Relaxed point defects in InTa7O19 (P-6c2)

Each is one defect in a periodic cell, named by the atoms that it adds and removes. Nearby atoms may have rearranged, and its site needn't be the most stable one. Unless it was free, the lattice is the bulk crystal's, which may come from another functional.

Cr in place of one In atom (CrIn5O114Ta42, charge +3), loosely relaxed in r2SCAN:
162
Lattice="9.2849 5.3606 0 0 10.7213 0 0 0 20.0114" pbc="T T T"
Ta 0.056 3.878 0.107
O 7.759 4.499 0.139
Ta 3.084 8.898 0.053
Ta 5.917 14.053 0.171
O 1.933 4.032 0.965
O 4.995 5.007 1.003
O 8.078 10.453 1.009
O 5.413 12.371 0.961
O 8.166 6.955 1.052
O 4.886 9.135 1.142
O 2.599 7.257 1.15
O 2.239 10.101 1.243
O 0.051 3.445 2.397
O 6.345 14.224 2.378
O 0.101 10.587 2.763
O 6.177 10.62 2.832
O 3.166 5.387 2.931
O 3.984 3.159 2.977
Ta 2.038 3.746 3.023
Ta 5.154 5.125 3.017
O 4.983 7.023 3.02
O 0.638 8.259 2.995
O 1.51 1.769 3.079
O 0.79 5.604 3.062
Ta 2.139 7.105 3.113
Ta 5.16 8.899 3.116
Ta 8.148 10.418 3.109
Ta 2.133 10.578 3.121
O 7.657 12.427 3.1
Ta 5.444 12.45 3.107
O 7.135 5.608 3.181
Ta 8.605 7.03 3.205
O 7.156 8.466 3.166
O 3.889 11.281 3.178
O 3.168 8.816 3.291
Ta 8.186 14.418 3.257
O 1.877 3.847 4.914
O 5.056 4.877 4.925
O 2.407 6.964 4.994
O 8.726 7.04 5.025
O 5.155 9.262 5.001
O 8.089 10.322 4.979
O 1.746 10.359 4.996
O 5.636 12.537 4.965
O 8.096 14.533 5.049
Ta 5.079 5.122 6.826
O 3.117 8.892 6.797
O 9.283 8.861 6.838
O 3.892 3.089 6.864
Ta 1.976 3.683 6.856
Ta 2.273 7.099 6.888
O 4.651 7.057 6.86
Ta 5.097 9.004 6.881
Ta 8.212 10.542 6.922
Ta 2.018 10.559 6.878
O 3.888 11.167 6.894
Ta 5.356 12.451 6.893
O 1.62 1.754 6.981
O 0.806 5.741 6.953
O 6.981 5.733 6.966
Ta 8.414 7.087 7.003
O 6.933 8.337 7.028
O 0.766 8.376 6.993
O 7.795 12.446 6.98
O 6.234 14.224 6.975
Ta 8.216 14.384 7.045
O 6.217 10.659 7.108
O 3.111 5.294 7.156
O 0.031 10.669 7.177
O 1.679 3.904 8.897
O 5.021 4.805 8.889
O 8.793 7.243 8.946
O 2.616 7.268 8.904
O 4.778 9.271 8.896
O 1.982 10.171 8.888
O 8.146 10.156 8.898
O 5.648 12.583 8.916
O 7.937 14.571 8.984
Ta 0.045 3.581 10.027
In 3.113 5.369 10.013
Ta 3.109 8.914 10.016
Ta 6.149 14.263 9.951
In 0.106 10.71 10.103
In 6.171 10.666 10.054
O 0.567 2.027 11.15
O 4.544 3.902 11.123
O 1.111 4.853 11.125
O 7.239 4.876 11.055
O 3.621 7.348 11.147
O 1.487 9.284 11.138
O 7.659 9.292 11.139
O 4.214 10.172 11.136
O 6.685 12.759 11.139
O 9.279 5.394 12.677
O 6.189 10.758 12.741
O 3.083 5.37 12.768
Ta 7.264 5.245 12.967
O 5.438 5.899 13.032
O 4.604 12.523 13.049
O 8.494 13.887 13.027
O 2.305 3.106 13.062
Ta 4.172 3.703 13.116
Ta 1.104 5.261 13.133
O 1.525 7.19 13.107
O 7.743 7.179 13.08
O 5.411 8.516 13.135
Ta 7.291 9.112 13.141
O 2.309 11.187 13.126
O 8.523 11.248 13.074
Ta 7.045 12.554 13.116
Ta 0.834 1.803 13.174
Ta 3.925 7.164 13.164
Ta 1.104 9.136 13.212
Ta 4.214 10.578 13.15
O 6.162 3.629 13.336
O 3.089 8.959 13.341
O 9.281 8.972 13.346
O 7.665 5.155 14.918
O 1.374 5.159 15.046
O 3.693 6.921 15.035
O 7.266 9.487 15.029
O 4.494 10.533 15.049
O 6.786 12.424 15.036
O 0.694 1.608 15.108
O 4.075 3.929 15.051
O 1.001 9.423 15.078
Ta 7.327 5.254 16.675
O 7.852 7.237 16.744
O 3.075 8.912 16.689
O 0.058 3.667 16.85
O 5.554 6.015 16.788
Ta 4.066 3.624 16.904
O 6.099 3.715 16.864
Ta 1.077 5.393 16.887
Ta 4.056 7.177 16.904
Ta 7.364 9.221 16.9
Ta 4.2 10.512 16.928
O 8.428 11.236 16.936
O 4.638 12.487 16.948
Ta 6.952 12.604 16.903
O 8.42 14.026 16.907
Ta 0.746 1.795 16.983
O 1.367 7.248 16.972
O 5.429 8.618 16.964
Ta 1.079 9.186 17.041
O 2.175 11.075 17.06
O 2.304 2.948 17.191
O 3.082 5.364 17.33
O 6.171 10.806 17.454
O 9.08 5.438 17.789
O 6.919 6.522 18.916
O 3.747 7.282 18.886
O 1.594 9.054 18.908
O 7.647 9.271 18.939
O 4.176 10.154 18.94
O 6.806 12.972 18.919
O 4.508 3.774 18.963
O 0.97 5.04 18.957
O 0.273 2.098 19.144
Cr 8.204 6.082 19.679
In 3.18 5.462 19.922
In 6.113 10.501 19.958

Cr in place of one In atom (CrIn5O114Ta42, charge +1, atomic moments summing to 1.8 μB), loosely relaxed in r2SCAN:
162
Lattice="9.2849 5.3606 0 0 10.7213 0 0 0 20.0114" pbc="T T T"
Ta 0.039 3.831 0.035
Ta 3.17 8.862 0.005
In 6.174 10.561 0.036
In 3.13 5.391 0.055
O 8.642 7.409 0.94
O 7.498 14.444 1.003
O 1.692 3.957 1.102
O 5.013 4.788 1.13
O 2.578 7.261 1.128
O 4.882 9.152 1.071
O 2.249 10.074 1.149
O 8.173 10.322 1.059
O 5.349 12.648 1.072
O 9.25 16.047 2.515
O 6.168 10.697 2.642
O 3.071 5.333 2.827
O 1.444 1.702 3.023
O 7.018 5.753 2.998
O 4.813 7.156 3.017
O 0.72 8.52 2.983
Ta 1.932 10.456 3.034
O 7.618 12.5 3.022
Ta 8.058 14.47 2.961
O 3.755 2.892 3.077
O 0.026 3.567 3.082
Ta 2.029 3.637 3.127
Ta 5.091 5.283 3.07
O 0.628 5.894 3.064
Ta 2.105 7.102 3.114
Ta 8.504 7.11 3.125
O 7.028 8.518 3.071
Ta 5.054 9.089 3.134
O 3.875 11.041 3.121
Ta 8.098 10.525 3.169
Ta 5.33 12.442 3.175
O 6.087 3.56 3.279
O 3.089 8.821 3.331
O 8.18 14.674 4.902
O 1.941 3.961 4.99
O 4.789 5.097 4.974
O 2.399 6.915 4.995
O 8.627 6.965 4.976
O 5.188 9.325 5.023
O 1.673 10.441 4.967
O 7.91 10.454 5.03
O 5.531 12.262 5.034
O 3.111 8.92 6.721
O 6.162 14.239 6.744
Ta 5.04 5.166 6.846
O 9.233 8.932 6.76
Ta 1.943 10.534 6.833
Ta 8.145 14.472 6.784
O 1.512 1.769 6.927
O 3.824 3.087 6.94
Ta 1.939 3.701 6.892
O 6.964 5.739 6.874
Ta 2.254 7.141 6.878
O 4.616 7.103 6.943
Ta 8.413 7.127 6.908
O 0.774 8.493 6.895
Ta 5.092 9.035 6.908
Ta 8.187 10.641 6.94
Ta 5.273 12.462 6.924
O 7.79 12.527 6.949
O 0.768 5.821 6.991
O 6.899 8.333 7.027
O 3.81 11.18 6.97
O 3.072 5.327 7.252
O 6.191 10.693 7.259
O 9.263 16.063 7.279
O 1.638 3.888 8.899
O 5.067 4.807 8.89
O 2.559 7.327 8.904
O 8.749 7.309 8.911
O 4.74 9.262 8.908
O 1.957 10.161 8.887
O 8.159 10.197 8.914
O 5.648 12.663 8.921
O 7.828 14.614 8.88
In 0.015 10.671 9.927
Ta 0.001 3.561 10.007
In 3.124 5.362 9.997
Ta 3.087 8.939 10.005
Ta 6.213 14.276 9.979
In 6.184 10.715 10.052
O 0.551 1.956 11.112
O 4.563 3.924 11.124
O 1.133 4.825 11.106
O 7.359 4.863 11.101
O 3.621 7.34 11.113
O 1.441 9.308 11.145
O 7.645 9.273 11.113
O 4.227 10.202 11.11
O 6.754 12.707 11.128
O 6.21 10.74 12.737
O 3.11 5.377 12.763
O 0.023 0.018 12.852
O 5.432 5.834 13.048
O 2.414 11.28 13.021
Ta 0.931 1.795 13.072
O 2.368 3.156 13.101
Ta 4.255 3.765 13.135
Ta 1.131 5.209 13.113
Ta 7.323 5.25 13.057
O 1.544 7.146 13.066
Ta 3.956 7.172 13.124
O 7.679 7.163 13.052
O 5.418 8.511 13.067
Ta 7.318 9.097 13.131
Ta 4.242 10.586 13.128
O 8.516 11.179 13.123
O 4.706 12.54 13.086
O 8.534 13.806 13.062
O 6.233 3.613 13.207
Ta 1.095 9.058 13.151
Ta 7.031 12.519 13.166
O 0.023 3.562 13.254
O 3.09 8.964 13.293
O 0.675 1.612 14.997
O 7.495 5.044 15.038
O 1.396 5.131 15.001
O 3.779 6.932 14.998
O 1.086 9.423 15.036
O 7.284 9.359 15.008
O 4.514 10.523 15.009
O 4.343 3.921 15.071
O 6.848 12.552 15.11
O 3.216 8.964 16.661
O 9.282 9.025 16.735
Ta 0.887 1.854 16.826
O 7.863 7.093 16.839
Ta 7.386 5.166 16.865
Ta 1.137 5.291 16.867
O 5.444 5.664 16.898
Ta 3.954 7.135 16.894
O 1.622 7.226 16.898
Ta 7.284 8.996 16.887
Ta 1.209 9.166 16.947
Ta 4.242 10.648 16.898
O 2.326 11.183 16.945
O 2.355 3.117 16.956
Ta 4.267 3.779 16.968
O 5.533 8.272 17.004
O 8.637 11.426 17.031
Ta 7.096 12.518 17.003
O 4.693 12.572 16.983
O 8.502 14.038 16.963
O 6.24 10.695 17.094
O 3.092 5.366 17.208
O 0.055 0.078 17.624
O 6.28 14.324 17.655
O 1.712 9.115 18.819
O 4.306 10.142 18.845
O 0.507 2.185 18.876
O 1.11 4.972 18.9
O 3.737 7.212 18.906
O 7.646 9.279 18.854
O 4.23 3.844 19.026
O 6.722 12.374 19.035
O 7.305 5.628 19.092
Cr 8.776 6.197 19.594
Ta 5.95 14.032 19.988

Cr in place of one In atom (CrIn5O114Ta42, charge -1, atomic moments summing to 3.4 μB), loosely relaxed in r2SCAN:
162
Lattice="9.2849 5.3606 0 0 10.7213 0 0 0 20.0114" pbc="T T T"
Ta 3.137 8.91 -0.002
Ta 9.264 8.989 0.015
In 6.188 10.721 0.001
O 1.66 3.932 1.113
O 5.015 4.841 1.109
O 2.605 7.298 1.119
O 4.888 9.242 1.103
O 8.162 10.255 1.107
O 5.638 12.684 1.098
O 7.687 14.837 1.095
O 8.692 7.465 1.176
O 2.233 10.088 1.183
O 0.012 0.036 2.701
O 3.095 5.363 2.796
O 6.22 10.745 2.775
O 4.687 7.16 3.041
O 0.795 8.53 3.015
O 7.778 12.566 2.991
O 1.569 1.791 3.058
O 3.855 3.082 3.052
Ta 1.999 3.717 3.123
Ta 5.078 5.241 3.116
O 6.973 5.839 3.093
O 0.759 5.886 3.061
Ta 2.251 7.169 3.113
O 6.97 8.477 3.136
Ta 5.099 9.105 3.107
Ta 1.984 10.558 3.065
Ta 8.19 10.625 3.13
O 3.888 11.17 3.071
Ta 5.34 12.512 3.117
Ta 8.168 14.509 3.071
Ta 8.452 7.172 3.171
O 0.017 3.612 3.277
O 6.186 3.591 3.26
O 3.134 8.924 3.369
O 2.022 3.999 5.016
O 4.805 5.109 5.004
O 2.458 6.943 5.011
O 8.699 6.977 5.041
O 5.168 9.391 5.022
O 1.727 10.478 4.996
O 7.933 10.519 5.018
O 5.586 12.34 5.004
O 8.219 14.737 4.97
O 6.195 3.579 6.749
O 0.009 3.583 6.774
O 3.107 8.93 6.764
Ta 1.995 3.721 6.9
Ta 5.08 5.232 6.885
O 6.971 5.819 6.944
Ta 2.243 7.146 6.883
O 4.676 7.154 6.946
Ta 8.435 7.155 6.924
O 0.77 8.475 6.921
Ta 5.089 9.1 6.881
Ta 1.981 10.577 6.861
Ta 8.182 10.597 6.911
O 3.875 11.175 6.938
Ta 5.34 12.504 6.882
Ta 8.178 14.465 6.862
O 1.575 1.791 6.975
O 3.864 3.093 6.956
O 0.768 5.836 6.984
O 6.963 8.462 6.983
O 7.762 12.526 6.955
O 3.104 5.359 7.278
O 0.009 10.721 7.28
O 6.204 10.728 7.294
O 1.668 3.911 8.917
O 5.087 4.846 8.897
O 2.564 7.33 8.901
O 8.765 7.324 8.922
O 4.761 9.274 8.912
O 1.985 10.19 8.898
O 8.177 10.202 8.922
O 5.655 12.697 8.898
O 7.854 14.627 8.889
Ta 0.011 3.57 10.028
In 3.105 5.37 10.005
Ta 3.099 8.932 10.006
In 0.033 10.701 10.007
In 6.187 10.708 10.005
Ta 6.198 14.287 9.984
O 0.544 1.966 11.123
O 4.537 3.899 11.089
O 1.118 4.837 11.112
O 7.325 4.829 11.089
O 3.635 7.32 11.099
O 1.452 9.268 11.113
O 7.631 9.255 11.114
O 4.22 10.197 11.11
O 6.732 12.679 11.094
O 3.097 5.344 12.718
O 0.003 10.712 12.731
O 6.196 10.715 12.737
O 5.441 5.823 13.029
O 4.608 12.498 13.026
O 8.521 13.824 13.038
Ta 0.846 1.766 13.149
O 2.315 3.097 13.058
Ta 4.197 3.694 13.101
Ta 1.129 5.204 13.128
Ta 7.307 5.197 13.088
O 1.543 7.139 13.073
Ta 3.951 7.124 13.129
O 7.731 7.135 13.068
O 5.426 8.458 13.065
Ta 7.294 9.067 13.127
Ta 4.219 10.564 13.129
O 2.327 11.174 13.092
O 8.54 11.189 13.054
Ta 7.065 12.493 13.11
O 3.105 8.925 13.246
Ta 1.118 9.078 13.151
O 6.185 14.282 13.233
O 9.282 8.928 13.261
O 0.629 1.595 15.042
O 4.141 3.953 14.992
O 1.391 5.073 15.006
O 7.593 5.058 14.97
O 3.736 6.912 14.989
O 1.074 9.347 15.017
O 7.262 9.366 15.007
O 4.5 10.481 15
O 6.833 12.332 14.995
O 3.122 8.908 16.642
O 6.166 14.261 16.732
Ta 7.3 5.176 16.84
O 9.265 8.928 16.75
Ta 0.807 1.753 16.941
Ta 4.181 3.68 16.881
Ta 1.121 5.196 16.893
O 5.424 5.802 16.875
O 1.554 7.127 16.939
Ta 3.947 7.114 16.904
O 7.707 7.122 16.918
Ta 1.132 9.081 16.948
Ta 7.283 9.063 16.896
Ta 4.2 10.549 16.898
O 4.564 12.484 16.949
Ta 7.067 12.491 16.888
O 2.288 3.071 17.017
O 5.425 8.444 16.968
O 2.296 11.134 16.996
O 8.542 11.2 16.957
O 8.519 13.827 16.954
O 3.088 5.324 17.239
O 6.186 10.72 17.215
O 9.258 16.053 17.311
O 7.165 4.821 18.834
O 1.666 9.104 18.827
O 0.276 2.005 18.915
O 4.484 3.886 18.904
O 1.116 4.857 18.913
O 3.728 7.227 18.907
O 7.599 9.32 18.902
O 4.266 10.179 18.892
O 6.709 12.678 18.897
Ta 6.134 3.565 19.997
In 3.096 5.362 20.008
Cr 8.475 5.831 20.009

Cr in place of one In atom (CrIn5O114Ta42, atomic moments summing to 2.6 μB), loosely relaxed in r2SCAN:
162
Lattice="9.2849 5.3606 0 0 10.7213 0 0 0 20.0114" pbc="T T T"
Ta 3.174 8.877 0.003
In 6.168 10.701 0.05
In 3.136 5.37 0.051
Ta 9.271 9.104 0.054
O 8.593 7.377 0.996
O 1.683 3.947 1.089
O 5.084 4.819 1.125
O 2.599 7.268 1.124
O 4.89 9.213 1.074
O 8.165 10.311 1.072
O 5.533 12.762 1.076
O 7.645 14.521 1.07
O 2.239 10.072 1.156
O 0.01 10.705 2.59
O 6.194 10.73 2.662
O 3.106 5.348 2.791
O 1.488 1.74 3.024
O 3.788 2.957 3.034
O 7.035 5.788 3.018
O 4.81 7.174 3.007
O 0.761 8.511 2.999
Ta 1.978 10.497 3.044
O 7.687 12.518 3.043
Ta 8.116 14.474 2.993
O 0.035 3.582 3.099
Ta 2.033 3.682 3.114
Ta 5.122 5.293 3.062
O 0.689 5.875 3.066
Ta 2.158 7.121 3.108
Ta 8.515 7.131 3.117
O 7.031 8.537 3.11
Ta 5.086 9.111 3.121
O 3.895 11.091 3.082
Ta 5.35 12.503 3.085
Ta 8.127 10.551 3.167
O 6.142 3.59 3.312
O 3.119 8.853 3.339
O 8.223 14.715 4.937
O 1.961 3.98 4.988
O 4.798 5.12 4.97
O 2.44 6.92 4.993
O 8.659 6.988 4.987
O 5.187 9.357 5.021
O 1.706 10.464 4.975
O 7.934 10.469 5.033
O 5.543 12.295 4.995
O 3.127 8.939 6.729
O 6.186 14.252 6.741
Ta 5.051 5.167 6.836
O 9.245 8.945 6.77
Ta 1.96 10.554 6.841
Ta 8.168 14.486 6.799
O 1.531 1.791 6.932
O 3.849 3.124 6.909
Ta 1.95 3.724 6.891
O 6.976 5.751 6.879
O 4.618 7.114 6.928
Ta 8.427 7.136 6.905
Ta 2.281 7.155 6.872
O 0.799 8.504 6.897
Ta 5.11 9.045 6.897
Ta 8.205 10.656 6.94
Ta 5.29 12.473 6.862
O 7.819 12.539 6.945
O 0.796 5.823 6.979
O 6.909 8.341 7.02
O 3.818 11.21 6.964
O 6.205 10.71 7.246
O 3.09 5.34 7.28
O 9.282 16.078 7.291
O 1.643 3.901 8.907
O 5.088 4.822 8.89
O 2.566 7.34 8.9
O 8.756 7.317 8.917
O 4.747 9.278 8.901
O 1.97 10.176 8.897
O 8.162 10.207 8.914
O 5.66 12.68 8.894
O 7.843 14.621 8.891
In 3.116 5.365 9.988
Ta 3.085 8.943 10.011
Ta 9.279 8.925 10.022
In 0.012 10.678 9.961
In 6.172 10.721 10.018
Ta 6.209 14.281 9.958
O 0.54 1.958 11.131
O 4.54 3.915 11.106
O 1.116 4.818 11.123
O 7.345 4.846 11.109
O 3.613 7.329 11.112
O 1.436 9.297 11.14
O 7.635 9.271 11.121
O 4.223 10.199 11.113
O 6.735 12.684 11.115
O 3.095 5.361 12.761
O 0.009 10.722 12.832
O 6.194 10.724 12.757
O 5.422 5.824 13.044
Ta 0.893 1.779 13.106
O 2.34 3.135 13.109
Ta 4.229 3.738 13.107
Ta 1.122 5.198 13.134
Ta 7.309 5.232 13.081
O 1.529 7.135 13.08
O 7.685 7.15 13.065
Ta 3.945 7.152 13.128
O 5.41 8.489 13.08
Ta 7.302 9.087 13.148
Ta 4.224 10.573 13.135
O 2.378 11.248 13.061
O 8.508 11.17 13.126
O 4.667 12.522 13.058
Ta 7.029 12.505 13.13
O 8.521 13.8 13.057
O 6.207 3.593 13.198
Ta 1.091 9.054 13.161
O 0.004 3.556 13.276
O 3.082 8.947 13.266
O 0.625 1.588 15.024
O 4.284 3.918 15.044
O 7.504 5.032 15.033
O 1.385 5.101 15.018
O 3.738 6.931 14.997
O 7.258 9.344 15.027
O 1.076 9.387 15.039
O 4.493 10.497 15.01
O 6.805 12.5 15.064
O 3.175 8.938 16.672
O 9.252 8.981 16.738
Ta 0.828 1.805 16.872
Ta 4.207 3.746 16.928
Ta 7.345 5.142 16.894
Ta 1.109 5.241 16.897
O 5.408 5.694 16.861
Ta 3.943 7.114 16.902
O 7.802 7.08 16.907
O 1.583 7.185 16.933
Ta 7.261 8.994 16.919
Ta 4.202 10.618 16.906
Ta 7.073 12.485 16.941
O 8.485 13.978 16.95
O 2.3 3.096 17
O 5.488 8.307 17.008
Ta 1.171 9.123 16.96
O 2.283 11.15 16.955
O 8.599 11.36 17.004
O 4.594 12.531 16.966
O 6.205 10.698 17.129
O 3.066 5.347 17.229
O 6.198 14.271 17.375
O 0.014 0.02 17.59
O 1.691 9.107 18.836
O 0.397 2.106 18.894
O 1.074 4.901 18.906
O 3.729 7.213 18.91
O 7.614 9.316 18.874
O 4.283 10.179 18.864
O 4.34 3.91 18.998
O 7.191 5.209 19.032
O 6.761 12.517 18.995
Cr 8.786 6.002 19.673
Ta 6.137 14.258 19.889

Cr in place of one In atom (CrIn5O114Ta42, charge +2, atomic moments summing to 0.9 μB), loosely relaxed in r2SCAN:
162
Lattice="9.2849 5.3606 0 0 10.7213 0 0 0 20.0114" pbc="T T T"
Ta 3.122 8.897 0.046
O 7.659 4.454 0.188
Ta 9.278 9.089 0.234
Ta 5.992 14.151 0.19
O 1.854 3.98 1.017
O 4.89 4.961 1.023
O 8.484 7.221 1.002
O 8.065 10.403 1.037
O 5.477 12.432 1.016
O 2.595 7.266 1.146
O 4.899 9.196 1.128
O 2.242 10.104 1.22
O 6.302 14.27 2.421
O 0.038 3.535 2.566
O 0.076 10.637 2.711
O 3.134 5.411 2.949
O 6.167 10.667 2.886
O 3.95 3.175 3.026
Ta 5.12 5.167 3.029
O 4.941 7.061 2.993
O 0.657 8.345 2.993
O 1.503 1.8 3.073
Ta 2.025 3.78 3.09
O 0.761 5.701 3.089
O 7.101 5.662 3.123
Ta 2.137 7.146 3.106
O 7.117 8.484 3.144
Ta 5.156 8.946 3.098
Ta 8.128 10.498 3.145
Ta 2.095 10.598 3.089
O 3.858 11.306 3.134
Ta 5.399 12.484 3.096
O 7.672 12.491 3.078
Ta 8.573 7.069 3.165
Ta 8.175 14.474 3.226
O 3.163 8.856 3.289
O 5.038 4.922 4.933
O 1.861 3.885 4.962
O 2.409 6.997 4.996
O 8.702 7.062 5.006
O 5.146 9.275 5.001
O 1.74 10.387 4.981
O 8.065 10.352 5.006
O 5.631 12.55 4.968
O 8.087 14.588 5.019
Ta 5.073 5.148 6.843
O 3.113 8.906 6.811
O 9.282 8.888 6.848
O 3.885 3.097 6.895
Ta 1.979 3.688 6.903
Ta 2.264 7.115 6.882
O 4.652 7.081 6.881
Ta 5.095 9.03 6.874
Ta 2.005 10.561 6.861
Ta 8.21 10.567 6.946
O 3.884 11.173 6.873
Ta 5.351 12.464 6.879
O 6.223 14.246 6.948
O 1.618 1.763 6.98
O 0.789 5.782 6.988
O 6.977 5.752 6.958
Ta 8.413 7.111 6.973
O 0.762 8.414 6.963
O 6.93 8.358 7.026
O 7.785 12.474 6.965
Ta 8.2 14.415 7.013
O 3.104 5.313 7.14
O 6.214 10.679 7.14
O 0.024 10.692 7.167
O 1.684 3.918 8.91
O 5.018 4.813 8.896
O 2.602 7.276 8.904
O 8.794 7.26 8.932
O 4.772 9.283 8.901
O 1.97 10.177 8.886
O 8.143 10.178 8.918
O 5.646 12.605 8.909
O 7.925 14.585 8.961
Ta 3.1 8.91 10
Ta 6.148 14.257 9.957
Ta 0.034 3.576 10.051
In 3.105 5.37 10.056
In 0.096 10.707 10.083
In 6.172 10.675 10.066
O 0.57 2.003 11.141
O 4.551 3.89 11.129
O 1.112 4.826 11.144
O 7.255 4.863 11.054
O 3.622 7.337 11.141
O 1.484 9.266 11.135
O 7.662 9.265 11.139
O 4.206 10.166 11.132
O 6.692 12.74 11.132
O 9.282 5.37 12.684
O 6.194 10.739 12.717
O 3.09 5.35 12.759
Ta 7.269 5.229 12.97
O 5.44 5.874 13.031
O 8.508 13.851 13.022
O 2.313 3.095 13.097
Ta 4.187 3.691 13.14
O 1.538 7.164 13.114
O 7.74 7.159 13.077
O 5.412 8.497 13.114
Ta 4.215 10.564 13.137
O 2.316 11.169 13.104
O 8.527 11.208 13.095
O 4.611 12.507 13.057
Ta 7.056 12.527 13.134
Ta 0.84 1.782 13.168
Ta 1.119 5.231 13.193
Ta 3.927 7.15 13.164
Ta 1.108 9.109 13.207
Ta 7.294 9.098 13.157
O -0.001 3.583 13.345
O 6.177 3.605 13.325
O 3.091 8.941 13.344
O 7.666 5.113 14.913
O 3.727 6.892 15.034
O 7.249 9.454 15.029
O 4.503 10.5 15.03
O 6.798 12.384 15.035
O 0.681 1.551 15.073
O 4.116 3.935 15.056
O 1.389 5.145 15.073
O 1.004 9.381 15.078
Ta 7.34 5.206 16.667
O 7.846 7.183 16.727
O 3.083 8.869 16.672
O 0.054 3.621 16.758
O 6.127 3.655 16.836
O 5.558 5.946 16.842
Ta 4.101 3.61 16.921
Ta 4.066 7.138 16.914
Ta 7.373 9.161 16.91
Ta 4.196 10.478 16.905
O 4.624 12.455 16.949
Ta 6.957 12.554 16.927
O 8.428 13.973 16.933
Ta 0.776 1.764 16.953
Ta 1.068 5.327 16.96
O 1.368 7.198 17.018
O 5.444 8.551 16.962
Ta 1.088 9.124 17.038
O 2.19 11.048 17.031
O 8.438 11.198 16.971
O 2.317 2.936 17.14
O 3.09 5.339 17.323
O 6.166 10.745 17.381
O 9.094 5.384 17.764
O 4.573 3.835 18.921
O 1.003 4.884 18.948
O 3.738 7.262 18.892
O 1.634 9.069 18.896
O 7.671 9.266 18.929
O 4.202 10.153 18.915
O 6.714 12.817 18.922
O 0.313 2.077 18.991
O 6.958 6.575 18.974
Cr 8.324 6.136 19.579
In 3.095 5.411 19.901
In 6.148 10.628 19.907

One interstitial Cu atom (CuIn6O114Ta42, charge +1), loosely relaxed in r2SCAN:
163
Lattice="9.2849 5.3606 0 0 10.7213 0 0 0 20.0114" pbc="T T T"
Cu 3.444 2.63 0.844
O 1.79 3.681 1.037
O 5.361 12.746 1.021
O 5.108 4.872 1.069
O 2.521 7.336 1.058
O 8.762 7.289 1.121
O 4.712 9.251 1.072
O 1.959 10.243 1.11
O 8.286 10.15 1.107
O 7.881 14.644 1.087
O 3.086 5.352 2.619
O 6.191 10.714 2.563
O 0.016 10.702 2.804
O 6.871 5.897 3.015
O 4.582 7.167 3.047
O 0.685 8.262 2.986
O 7.653 12.451 3.028
O 1.717 1.83 3.061
O 3.932 3.185 3.114
Ta 5.04 5.192 3.107
O 0.798 5.695 3.058
Ta 2.258 7.122 3.096
Ta 8.339 7.106 3.099
O 6.948 8.537 3.053
Ta 5.017 9.118 3.099
Ta 8.143 10.483 3.104
Ta 2.024 10.686 3.114
O 3.943 11.154 3.08
Ta 8.236 14.383 3.087
Ta 1.968 3.793 3.179
O 3.029 8.952 3.203
Ta 5.437 12.508 3.154
O 6.241 14.311 3.161
O 0.011 3.496 3.25
O 2.04 4.016 5.036
O 4.819 5.112 4.994
O 2.45 6.949 4.978
O 8.637 6.952 4.986
O 5.108 9.382 4.979
O 1.715 10.46 4.983
O 7.898 10.459 4.992
O 5.575 12.32 5.008
O 8.198 14.691 4.969
O 0.01 3.578 6.741
O 3.103 8.914 6.725
O 6.173 14.283 6.734
O 1.541 1.768 6.948
Ta 1.99 3.697 6.94
Ta 5.089 5.24 6.893
O 6.973 5.802 6.934
Ta 2.233 7.133 6.879
Ta 8.444 7.147 6.873
O 4.679 7.152 6.948
O 0.773 8.482 6.918
O 6.956 8.453 6.935
Ta 5.085 9.092 6.881
Ta 1.966 10.545 6.873
Ta 8.174 10.588 6.893
O 3.859 11.155 6.946
Ta 5.318 12.494 6.926
O 7.761 12.514 6.944
Ta 8.159 14.451 6.868
O 3.834 3.049 6.992
O 0.757 5.839 6.965
O 3.102 5.351 7.25
O 6.196 10.716 7.259
O 9.279 16.071 7.271
O 1.658 3.917 8.915
O 5.075 4.834 8.893
O 2.568 7.334 8.887
O 8.756 7.339 8.901
O 4.749 9.273 8.893
O 1.977 10.191 8.893
O 8.157 10.191 8.898
O 5.663 12.681 8.906
O 7.839 14.623 8.893
In 0.006 0.003 9.993
In 3.096 5.375 10.012
Ta 3.092 8.942 10
Ta 9.269 8.932 10.024
In 6.187 10.712 10.025
Ta 6.204 14.298 10.009
O 0.527 1.971 11.115
O 4.532 3.925 11.105
O 1.112 4.843 11.113
O 7.316 4.843 11.103
O 3.621 7.333 11.105
O 1.436 9.285 11.109
O 7.624 9.275 11.118
O 4.216 10.198 11.106
O 6.723 12.699 11.114
O 3.092 5.367 12.746
O 6.188 10.729 12.744
O 9.281 5.365 12.752
O 5.44 5.859 13.036
Ta 0.857 1.78 13.127
O 2.326 3.111 13.062
Ta 4.196 3.711 13.101
Ta 1.117 5.221 13.123
Ta 7.307 5.225 13.113
Ta 3.96 7.147 13.11
O 1.512 7.151 13.057
O 7.722 7.161 13.078
O 5.418 8.493 13.079
Ta 1.101 9.078 13.123
Ta 7.304 9.094 13.142
Ta 4.214 10.568 13.127
O 2.338 11.199 13.08
O 8.514 11.189 13.083
O 4.63 12.51 13.066
Ta 7.04 12.51 13.134
O 8.507 13.835 13.073
O 0.003 3.581 13.256
O 6.184 3.587 13.253
O 3.089 8.938 13.25
O 0.627 1.638 15.019
O 4.188 4.03 14.994
O 1.373 5.097 15.021
O 7.566 5.104 15.003
O 3.696 6.984 14.998
O 1.069 9.356 15.013
O 7.278 9.381 15.032
O 4.49 10.477 15.014
O 6.822 12.339 15.031
O -0.001 3.559 16.838
O 6.218 3.597 16.804
O 3.062 8.969 16.766
Ta 0.901 1.778 16.893
Ta 4.231 3.761 16.867
Ta 1.128 5.186 16.897
Ta 7.302 5.267 16.871
O 5.401 5.836 16.909
Ta 3.929 7.173 16.871
O 5.391 8.514 16.948
Ta 1.067 9.041 16.894
Ta 7.296 9.104 16.917
Ta 4.221 10.584 16.895
Ta 7.027 12.497 16.912
O 2.334 3.167 16.952
O 1.536 7.132 16.959
O 7.657 7.174 16.965
O 8.507 11.153 16.973
O 2.391 11.277 16.976
O 4.676 12.536 16.954
O 8.521 13.78 16.988
O 0 0.006 17.208
O 3.096 5.383 17.314
O 6.18 10.731 17.361
O 0.522 1.92 18.902
O 4.575 3.959 18.88
O 7.326 4.895 18.899
O 3.634 7.373 18.893
O 7.604 9.24 18.948
O 1.403 9.304 18.903
O 4.169 10.236 18.918
O 1.128 4.847 18.955
O 6.764 12.699 18.981
In 3.114 5.451 19.934
In 0.019 0.017 20.007
Ta 0.007 3.549 19.986
Ta 6.232 3.642 19.965
Ta 3.061 8.951 20.002
In 6.127 10.723 19.996
